Relaxed structures from a DFT study of atomic O adsorbed on hydroxylated monoclinic HfO2(-111), with 2.3 terminal OH and 2.3 bridging OH per nm²

They can include metastable forms and reference structures, such as a clean host or a free molecule. Learned potentials proposed many of the starting structures, and made any amorphous part.

A slab (H12Hf36O79), relaxed in r2SCAN+rVV10 with the first 45 atoms held:
127
Lattice="11.8704 0 0 -4.9449 11.0328 0 0 0 28" pbc="T T F"
H 5.751 0.775 5.004
H 0.148 4.439 5
H 6.411 8.122 5.001
O 6.536 0.742 5.556
O 0.933 4.409 5.553
O 7.196 8.091 5.554
H 7.313 2.317 5.789
H 1.708 5.995 5.787
H -3.897 9.674 5.787
O 7.827 3.063 6.194
O 2.221 6.74 6.193
O -3.384 10.418 6.194
O 10.59 0.437 6.717
O 4.985 4.115 6.717
O -0.62 7.793 6.717
O 4.18 0.523 6.891
O -1.425 4.201 6.891
O 4.84 7.878 6.891
O 1.743 1.992 7.309
Hf 9.5 2.307 7.263
O 8.008 5.67 7.308
Hf 3.895 5.984 7.263
O 2.403 9.348 7.307
Hf -1.71 9.662 7.263
Hf 6.26 0.164 7.485
O 8.253 0.694 7.528
Hf 3.756 2.563 7.468
Hf 0.655 3.841 7.484
O 2.648 4.372 7.528
Hf -1.849 6.241 7.467
Hf 6.92 7.519 7.484
O -2.957 8.05 7.527
Hf 4.416 9.918 7.467
Hf 0.508 0.409 7.787
Hf 6.774 4.087 7.787
Hf 1.168 7.764 7.787
O 5.817 2.115 8.188
O 0.213 5.793 8.187
O 6.478 9.47 8.187
O -0.555 2.245 8.378
O 5.71 5.923 8.378
O 0.104 9.6 8.378
O 8.502 3.201 8.729
O 2.897 6.879 8.728
O -2.708 10.556 8.728
O 3.699 2.764 9.436
O -1.907 6.439 9.431
O 4.354 10.121 9.439
O 6.617 0.148 9.795
O 1.005 3.823 9.789
O 7.271 7.5 9.781
O 0.205 0.301 9.94
O 6.469 3.971 9.941
O 0.87 7.659 9.939
Hf 5.498 1.977 10.302
Hf -0.114 5.651 10.293
Hf 6.15 9.327 10.284
Hf 5.997 5.947 10.544
Hf 0.394 9.634 10.544
O 4.225 0.416 10.621
Hf -0.273 2.276 10.564
O -1.379 4.09 10.631
O 4.889 7.762 10.627
O 9.623 1.672 10.675
O 4.017 5.357 10.671
O -1.585 9.041 10.673
Hf -2.7 10.856 10.748
Hf 8.51 3.483 10.763
Hf 2.907 7.173 10.753
Hf 8.356 0.123 11.014
Hf 2.753 3.795 10.982
Hf -2.85 7.477 10.97
O 1.768 1.797 11.36
O 8.037 5.47 11.352
O 2.434 9.152 11.373
O 7.233 1.946 11.525
O 1.629 5.628 11.5
O -3.976 9.311 11.493
O 4.549 3.009 11.849
O -1.053 6.697 11.833
O 5.214 10.339 11.844
O -0.307 2.494 12.597
O 5.976 6.163 12.581
O 0.381 9.895 12.573
O 8.817 3.516 12.915
O 3.2 7.181 12.919
O -2.42 10.878 12.923
O 2.419 3.661 13.084
O -3.188 7.348 13.059
O 3.136 11.023 13.128
Hf 1.443 1.681 13.508
Hf 7.747 5.349 13.505
Hf 2.126 9.039 13.521
O 5.602 1.397 13.737
O -0.008 5.11 13.742
O 6.256 8.696 13.697
Hf 4.484 3.202 13.809
Hf 1.984 5.606 13.804
Hf -1.109 6.93 13.791
Hf -3.603 9.275 13.788
Hf 5.19 10.427 13.799
Hf 7.573 1.953 13.919
O 0.222 0.062 14.015
O 6.505 3.77 14.045
Hf 4.996 7.081 14.044
O 0.909 7.46 13.992
Hf -0.596 10.829 14.032
Hf -1.258 3.562 14.062
O 4.055 5.228 14.424
O -1.56 8.935 14.4
O 9.703 1.52 14.463
O -2.337 5.417 14.547
O 3.261 1.661 14.562
O 3.934 8.953 14.588
O 0.431 2.727 15.075
O 6.694 6.378 15.095
O 1.047 10.031 15.085
O 9.268 2.592 15.388
H 0.944 3.453 15.515
H 7.203 7.136 15.49
H 1.571 10.786 15.515
O 7.199 1.121 15.747
O 1.696 5.039 15.734
O 7.939 8.686 15.709
H 2.473 5.007 16.298
H -3.171 8.66 16.295
H 7.87 1.265 16.419

A slab (H12Hf36O79), relaxed in r2SCAN+rVV10 with the first 45 atoms held:
127
Lattice="11.8704 0 0 -4.9449 11.0328 0 0 0 28" pbc="T T F"
H 5.751 0.775 5.004
H 0.148 4.439 5
H 6.411 8.122 5.001
O 6.536 0.742 5.556
O 0.933 4.409 5.553
O 7.196 8.091 5.554
H 7.313 2.317 5.789
H 1.708 5.995 5.787
H -3.897 9.674 5.787
O 7.827 3.063 6.194
O 2.221 6.74 6.193
O -3.384 10.418 6.194
O 10.59 0.437 6.717
O 4.985 4.115 6.717
O -0.62 7.793 6.717
O 4.18 0.523 6.891
O -1.425 4.201 6.891
O 4.84 7.878 6.891
O 1.743 1.992 7.309
Hf 9.5 2.307 7.263
O 8.008 5.67 7.308
Hf 3.895 5.984 7.263
O 2.403 9.348 7.307
Hf -1.71 9.662 7.263
Hf 6.26 0.164 7.485
O 8.253 0.694 7.528
Hf 3.756 2.563 7.468
Hf 0.655 3.841 7.484
O 2.648 4.372 7.528
Hf -1.849 6.241 7.467
Hf 6.92 7.519 7.484
O -2.957 8.05 7.527
Hf 4.416 9.918 7.467
Hf 0.508 0.409 7.787
Hf 6.774 4.087 7.787
Hf 1.168 7.764 7.787
O 5.817 2.115 8.188
O 0.213 5.793 8.187
O 6.478 9.47 8.187
O -0.555 2.245 8.378
O 5.71 5.923 8.378
O 0.104 9.6 8.378
O 8.502 3.201 8.729
O 2.897 6.879 8.728
O -2.708 10.556 8.728
O 3.697 2.76 9.434
O -1.915 6.443 9.436
O 4.357 10.115 9.433
O 6.608 0.145 9.784
O 1.008 3.817 9.791
O 7.28 7.502 9.798
O 0.209 0.294 9.941
O 6.475 3.983 9.938
O 0.868 7.659 9.937
Hf 5.492 1.98 10.293
Hf -0.127 5.663 10.31
Hf 6.154 9.327 10.296
Hf -0.266 2.272 10.545
Hf 6.003 5.96 10.547
O 4.226 0.417 10.636
O -1.378 4.083 10.618
O 4.885 7.77 10.617
Hf 0.391 9.629 10.551
O 9.624 1.68 10.666
O 4.02 5.362 10.668
Hf 2.905 7.174 10.748
O -1.584 9.037 10.676
Hf 8.514 3.498 10.751
Hf -2.695 10.839 10.754
Hf 8.36 0.121 10.975
Hf 2.755 3.801 10.974
Hf -2.826 7.461 11.022
O 1.781 1.779 11.367
O 8.039 5.473 11.377
O 2.421 9.151 11.364
O 7.235 1.952 11.494
O 1.635 5.629 11.5
O -3.974 9.3 11.518
O 4.558 3.029 11.837
O -1.057 6.676 11.849
O 5.201 10.368 11.839
O -0.278 2.51 12.577
O 5.981 6.209 12.579
O 0.362 9.892 12.588
O 8.808 3.496 12.905
O 3.212 7.198 12.912
O -2.39 10.849 12.959
O 2.426 3.662 13.069
O -3.142 7.335 13.145
O 3.08 11.026 13.077
Hf 1.474 1.677 13.508
Hf 7.739 5.362 13.525
Hf 2.109 9.027 13.507
O 5.613 1.436 13.696
O -0.001 5.023 13.746
O 6.21 8.755 13.698
Hf 7.606 1.942 13.793
Hf 4.497 3.256 13.795
Hf 1.996 5.6 13.789
Hf -3.707 9.298 13.802
Hf 5.114 10.569 13.802
Hf -1.088 6.765 13.902
O 0.914 7.427 13.944
O 0.213 0.105 13.989
O 6.514 3.787 14.009
Hf 4.997 7.142 14.035
Hf -0.547 10.936 14.025
Hf -1.266 3.418 14.052
O 9.654 1.557 14.427
O 4.054 5.252 14.406
O -1.598 9.067 14.505
O 3.286 1.706 14.558
O 9.521 5.221 14.592
O 3.899 9.022 14.574
O 0.438 2.692 15.098
O 6.682 6.409 15.09
O 1.066 10.099 15.084
H 0.944 3.454 15.492
H 7.186 7.186 15.476
O -1.389 8.028 15.521
H 1.595 10.827 15.51
O 7.278 1.353 15.715
O 1.694 5.005 15.712
O 7.917 8.681 15.7
H -3.11 8.46 16.13
H 8.036 1.331 16.305
H 2.454 4.99 16.298
